Relaxed structures: Pnma Ni2Si(001) on I-42d CuInTe2(110)

6 cells of Ni2Si(001) on 2 of CuInTe2(110), with [1-20] along [1-10]; the film is strained by +3.1% and −3.1% in the plane and +0.5% along its normal. The learned potential PET-MAD placed the film on the substrate, for up to three pairs of terminations. DFT then relaxed up to 6 Å on each side of the interface, with the rest of the substrate held and the rest of the film rigid, and the same atoms of each slab alone.

The interface (22 Cu, 22 In, 96 Ni, 48 Si and 44 Te atoms), relaxed in r2SCAN+rVV10:
232
Lattice="5.0725 7.1672 0 -10.1268 7.1672 0 0 0 50.4" pbc="T T F"
Te -5.306 6.181 6.594
Te 2.293 6.181 6.594
Te -0.016 2.795 6.704
Te -2.543 9.963 6.704
Cu -5.442 3.858 7.514
Cu 2.158 3.858 7.514
In -3.055 7.349 7.527
In 4.545 7.349 7.527
Cu -6.12 7.069 8.858
Cu 1.48 7.069 8.858
Te -6.368 9.681 8.922
Te 1.232 9.681 8.922
In -1.269 3.646 9.053
In -3.797 10.814 9.053
Te -8.665 6.422 9.222
Te -1.065 6.421 9.222
Te -4.971 6.36 11.073
Te 2.629 6.36 11.073
Cu -10.125 7.165 11.209
Cu -2.525 7.165 11.209
In -7.586 10.718 11.228
In 0.013 10.718 11.228
Te -0.085 2.565 11.377
Te -2.612 9.732 11.377
Te -1.348 6.149 13.271
Te -3.875 13.316 13.271
Cu -1.264 3.584 13.421
In -6.327 7.167 13.421
In 1.273 7.167 13.421
Cu -3.791 10.751 13.421
Te -3.711 2.81 13.572
Te -6.238 9.977 13.572
Te 0.089 2.81 15.466
Te -2.438 9.977 15.466
In 0 0 15.617
Cu -5.063 3.584 15.617
Cu 2.536 3.584 15.617
In -2.527 7.167 15.617
Te -5.148 6.149 15.767
Te 2.452 6.149 15.767
Te -6.412 9.732 17.661
Te 1.188 9.732 17.661
In -1.264 3.584 17.812
Cu -6.327 7.167 17.812
Cu 1.273 7.167 17.812
In -3.791 10.751 17.812
Te -8.774 6.394 17.962
Te -1.174 6.394 17.962
Te -4.974 6.394 19.857
Te 2.625 6.394 19.857
Cu 0 0 20.007
In -5.063 3.584 20.007
In 2.536 3.584 20.007
Cu -2.527 7.167 20.007
Te -0.085 2.565 20.157
Te -2.612 9.732 20.157
Te -1.348 6.149 22.052
Te -3.875 13.316 22.052
Cu -1.264 3.584 22.202
In -6.327 7.167 22.202
In 1.273 7.167 22.202
Cu -3.791 10.751 22.202
Te -3.711 2.81 22.352
Te -6.238 9.977 22.352
Te 0.098 2.792 24.204
Te -2.444 9.958 24.221
Cu 2.51 3.636 24.342
In 5.046 7.149 24.405
In -2.497 7.155 24.437
Cu -0.022 10.719 24.364
Te -5.127 6.105 24.517
Te 2.41 6.166 24.575
Te -6.387 9.728 26.31
Cu -6.455 7.189 26.387
Te 1.095 9.684 26.408
In -1.393 3.577 26.452
In -3.747 10.694 26.604
Cu 1.263 7.145 26.659
Te -8.821 6.334 26.766
Te -1.195 6.346 26.831
Te -0.111 2.421 28.631
Te -5.321 6.47 28.577
Te 2.652 6.272 28.7
In -4.79 3.763 28.832
In -7.227 10.566 28.827
Cu -2.636 6.847 28.9
Te -2.42 9.511 28.862
Cu -4.908 14.175 28.98
Si -8.64 6.304 30.749
Si -3.469 2.729 30.83
Si 1.133 6.349 30.805
Si -4.047 9.92 30.845
Si -3.61 6.458 30.896
Ni -1.098 2.762 31.012
Si 1.362 2.869 31.007
Ni -6.216 6.353 31.018
Ni -0.854 9.968 31.046
Ni -1.185 6.42 31.081
Ni 4.091 6.375 31.069
Ni -6.317 9.979 31.113
Ni 0.661 0.959 31.932
Ni -4.385 4.591 31.935
Ni 0.608 8.177 31.934
Ni -4.504 11.766 31.936
Ni 0.443 4.612 31.994
Ni -4.635 8.14 32.006
Si -1.845 4.583 32.202
Si -6.908 8.133 32.268
Si 3.422 8.136 32.285
Si -1.663 8.221 32.299
Si -1.639 11.7 32.258
Si -6.753 11.797 32.342
Ni 2.083 6.384 32.905
Ni -2.989 9.954 32.884
Ni -2.945 2.752 33.026
Ni -8.025 6.299 32.966
Ni -2.977 6.431 33.05
Ni -8.027 9.993 33.085
Ni -0.442 2.763 33.575
Ni -5.521 6.34 33.582
Ni -0.454 6.409 33.592
Ni -5.528 9.971 33.612
Ni -0.421 9.961 33.577
Ni -5.489 13.539 33.594
Si -4.181 4.583 34.223
Si 0.842 4.59 34.24
Si -9.241 8.157 34.217
Si -4.22 8.166 34.242
Si 0.883 8.165 34.219
Si -4.183 11.738 34.209
Ni -1.885 4.583 34.55
Ni 3.14 4.602 34.61
Ni -6.957 8.146 34.582
Ni -1.918 8.189 34.582
Ni 3.166 8.155 34.582
Ni -1.901 11.727 34.568
Ni -3.578 2.789 35.472
Ni 1.473 2.782 35.483
Ni -8.642 6.363 35.462
Ni -3.587 6.367 35.478
Ni 1.483 6.376 35.455
Ni -3.578 9.956 35.452
Si -1.307 2.791 35.825
Si -6.372 6.36 35.831
Si -1.317 6.375 35.828
Si 3.758 6.377 35.844
Si -6.381 9.953 35.834
Si -1.306 9.958 35.839
Ni -0.001 0.996 36.456
Ni -5.064 4.58 36.456
Ni 0.002 4.579 36.456
Ni -5.061 8.163 36.456
Ni 0.005 8.163 36.456
Ni -5.058 11.747 36.456
Ni -2.53 4.578 37.101
Ni 2.536 4.578 37.101
Ni -7.594 8.162 37.101
Ni -2.527 8.162 37.101
Ni 2.539 8.162 37.101
Ni -2.524 11.745 37.101
Si -3.841 2.782 37.73
Si 1.226 2.782 37.73
Si -8.904 6.366 37.73
Si -3.838 6.366 37.73
Si 1.229 6.366 37.73
Si -3.835 9.949 37.73
Ni -1.057 2.797 38.099
Ni -6.12 6.38 38.099
Ni -1.054 6.38 38.099
Ni 4.013 6.38 38.099
Ni -6.117 9.964 38.099
Ni -1.051 9.964 38.099
Ni 0.573 0.996 38.958
Ni -4.491 4.58 38.958
Ni 0.576 4.58 38.958
Ni -4.488 8.163 38.958
Ni 0.579 8.163 38.958
Ni -4.485 11.747 38.958
Si -1.702 4.587 39.334
Si -6.765 8.17 39.334
Si -1.699 8.17 39.334
Si 3.368 8.17 39.334
Si -6.762 11.754 39.334
Si -1.696 11.754 39.334
Ni -3.034 2.792 39.96
Ni -8.097 6.376 39.96
Ni -3.031 6.376 39.96
Ni 2.036 6.376 39.96
Ni -8.094 9.96 39.96
Ni -3.028 9.96 39.96
Ni -0.498 2.792 40.604
Ni -5.562 6.376 40.604
Ni -0.495 6.376 40.604
Ni -5.558 9.959 40.604
Ni -0.492 9.959 40.604
Ni -5.555 13.543 40.604
Si -4.228 4.585 41.216
Si 0.839 4.585 41.216
Si -9.291 8.168 41.216
Si -4.225 8.168 41.216
Si 0.842 8.168 41.216
Si -4.222 11.752 41.216
Ni -1.97 4.584 41.555
Ni 3.096 4.584 41.555
Ni -7.034 8.168 41.555
Ni -1.968 8.168 41.555
Ni 3.099 8.168 41.555
Ni -1.964 11.751 41.555
Ni -3.655 2.793 42.477
Ni 1.411 2.793 42.477
Ni -8.719 6.377 42.477
Ni -3.652 6.377 42.477
Ni 1.414 6.377 42.477
Ni -3.649 9.96 42.477
Si -1.41 2.794 43.049
Si -6.474 6.378 43.049
Si -1.407 6.378 43.049
Si 3.659 6.378 43.049
Si -6.471 9.961 43.049
Si -1.404 9.961 43.049
Ni -0.07 1.002 43.292
Ni -5.133 4.586 43.292
Ni -0.067 4.585 43.292
Ni -5.13 8.169 43.292
Ni -0.064 8.169 43.292
Ni -5.127 11.753 43.292
Ni -2.643 4.586 43.833
Ni 2.424 4.586 43.833
Ni -7.706 8.169 43.833
Ni -2.64 8.169 43.833
Ni 2.427 8.169 43.833
Ni -2.637 11.753 43.833

The strained slab of Pnma Ni2Si(001) alone (96 Ni and 48 Si atoms), relaxed in r2SCAN+rVV10:
144
Lattice="5.0725 7.1672 0 -10.1268 7.1672 0 0 0 26.88" pbc="T T F"
Si -3.602 2.787 6.906
Si 1.462 2.787 6.906
Si -8.669 6.37 6.906
Si -3.602 6.371 6.906
Si 1.465 6.37 6.906
Si -3.6 9.954 6.906
Ni -1.066 2.784 7.236
Ni -6.129 6.367 7.237
Ni -1.062 6.368 7.237
Ni 4.003 6.367 7.236
Ni -6.127 9.951 7.236
Ni -1.059 9.951 7.237
Ni 0.593 0.994 8.02
Ni -4.468 4.577 8.021
Ni 0.596 4.577 8.021
Ni -4.468 8.161 8.021
Ni 0.601 8.161 8.021
Ni -4.465 11.744 8.02
Si -1.699 4.576 8.379
Si -6.762 8.159 8.379
Si -1.694 8.159 8.38
Si 3.371 8.159 8.379
Si -6.759 11.743 8.379
Si -1.691 11.742 8.38
Ni -2.965 2.786 9.103
Ni -8.029 6.368 9.102
Ni -2.962 6.37 9.102
Ni 2.104 6.369 9.102
Ni -8.026 9.953 9.102
Ni -2.959 9.953 9.102
Ni -0.416 2.785 9.714
Ni -5.479 6.368 9.715
Ni -0.413 6.369 9.715
Ni -5.476 9.952 9.714
Ni -0.41 9.952 9.715
Ni -5.473 13.535 9.714
Si -4.164 4.576 10.307
Si 0.901 4.576 10.307
Si -9.229 8.159 10.306
Si -4.162 8.159 10.306
Si 0.905 8.159 10.307
Si -4.159 11.743 10.306
Ni -1.881 4.577 10.678
Ni 3.185 4.577 10.678
Ni -6.945 8.161 10.678
Ni -1.879 8.161 10.678
Ni 3.188 8.161 10.678
Ni -1.876 11.744 10.678
Ni -3.566 2.783 11.573
Ni 1.5 2.783 11.572
Ni -8.63 6.366 11.572
Ni -3.563 6.366 11.573
Ni 1.503 6.366 11.573
Ni -3.561 9.95 11.572
Si -1.298 2.785 11.937
Si -6.362 6.368 11.937
Si -1.295 6.368 11.937
Si 3.771 6.368 11.937
Si -6.359 9.952 11.937
Si -1.293 9.952 11.938
Ni 0.018 0.992 12.556
Ni -5.045 4.576 12.556
Ni 0.021 4.576 12.556
Ni -5.042 8.159 12.556
Ni 0.024 8.159 12.556
Ni -5.039 11.743 12.556
Ni -2.511 4.574 13.202
Ni 2.555 4.574 13.202
Ni -7.575 8.158 13.202
Ni -2.508 8.158 13.202
Ni 2.558 8.158 13.202
Ni -2.505 11.742 13.202
Si -3.822 2.778 13.831
Si 1.245 2.778 13.831
Si -8.885 6.362 13.831
Si -3.819 6.362 13.831
Si 1.248 6.362 13.831
Si -3.815 9.945 13.831
Ni -1.038 2.793 14.199
Ni -6.101 6.377 14.199
Ni -1.035 6.377 14.199
Ni 4.032 6.377 14.199
Ni -6.098 9.96 14.199
Ni -1.032 9.96 14.199
Ni 0.592 0.992 15.059
Ni -4.472 4.576 15.059
Ni 0.595 4.576 15.059
Ni -4.469 8.159 15.059
Ni 0.598 8.159 15.059
Ni -4.466 11.743 15.059
Si -1.683 4.583 15.434
Si -6.746 8.166 15.434
Si -1.68 8.166 15.434
Si 3.387 8.166 15.434
Si -6.743 11.75 15.434
Si -1.677 11.75 15.434
Ni -3.015 2.789 16.06
Ni -8.078 6.372 16.06
Ni -3.012 6.372 16.06
Ni 2.055 6.372 16.06
Ni -8.075 9.956 16.06
Ni -3.009 9.956 16.06
Ni -0.479 2.788 16.705
Ni -5.542 6.372 16.705
Ni -0.476 6.372 16.705
Ni -5.539 9.956 16.705
Ni -0.473 9.956 16.705
Ni -5.536 13.539 16.705
Si -4.209 4.581 17.316
Si 0.858 4.581 17.316
Si -9.272 8.165 17.316
Si -4.206 8.165 17.316
Si 0.861 8.164 17.316
Si -4.203 11.748 17.316
Ni -1.951 4.58 17.656
Ni 3.115 4.58 17.656
Ni -7.015 8.164 17.656
Ni -1.948 8.164 17.656
Ni 3.118 8.164 17.656
Ni -1.945 11.747 17.656
Ni -3.636 2.789 18.577
Ni 1.43 2.789 18.577
Ni -8.7 6.373 18.577
Ni -3.633 6.373 18.577
Ni 1.433 6.373 18.577
Ni -3.63 9.957 18.577
Si -1.391 2.79 19.149
Si -6.455 6.374 19.149
Si -1.388 6.374 19.149
Si 3.678 6.374 19.149
Si -6.452 9.958 19.149
Si -1.385 9.958 19.149
Ni -0.05 0.998 19.392
Ni -5.114 4.582 19.392
Ni -0.047 4.582 19.392
Ni -5.111 8.165 19.392
Ni -0.044 8.165 19.392
Ni -5.108 11.749 19.392
Ni -2.623 4.582 19.933
Ni 2.443 4.582 19.933
Ni -7.687 8.166 19.933
Ni -2.62 8.166 19.933
Ni 2.446 8.166 19.933
Ni -2.617 11.749 19.933
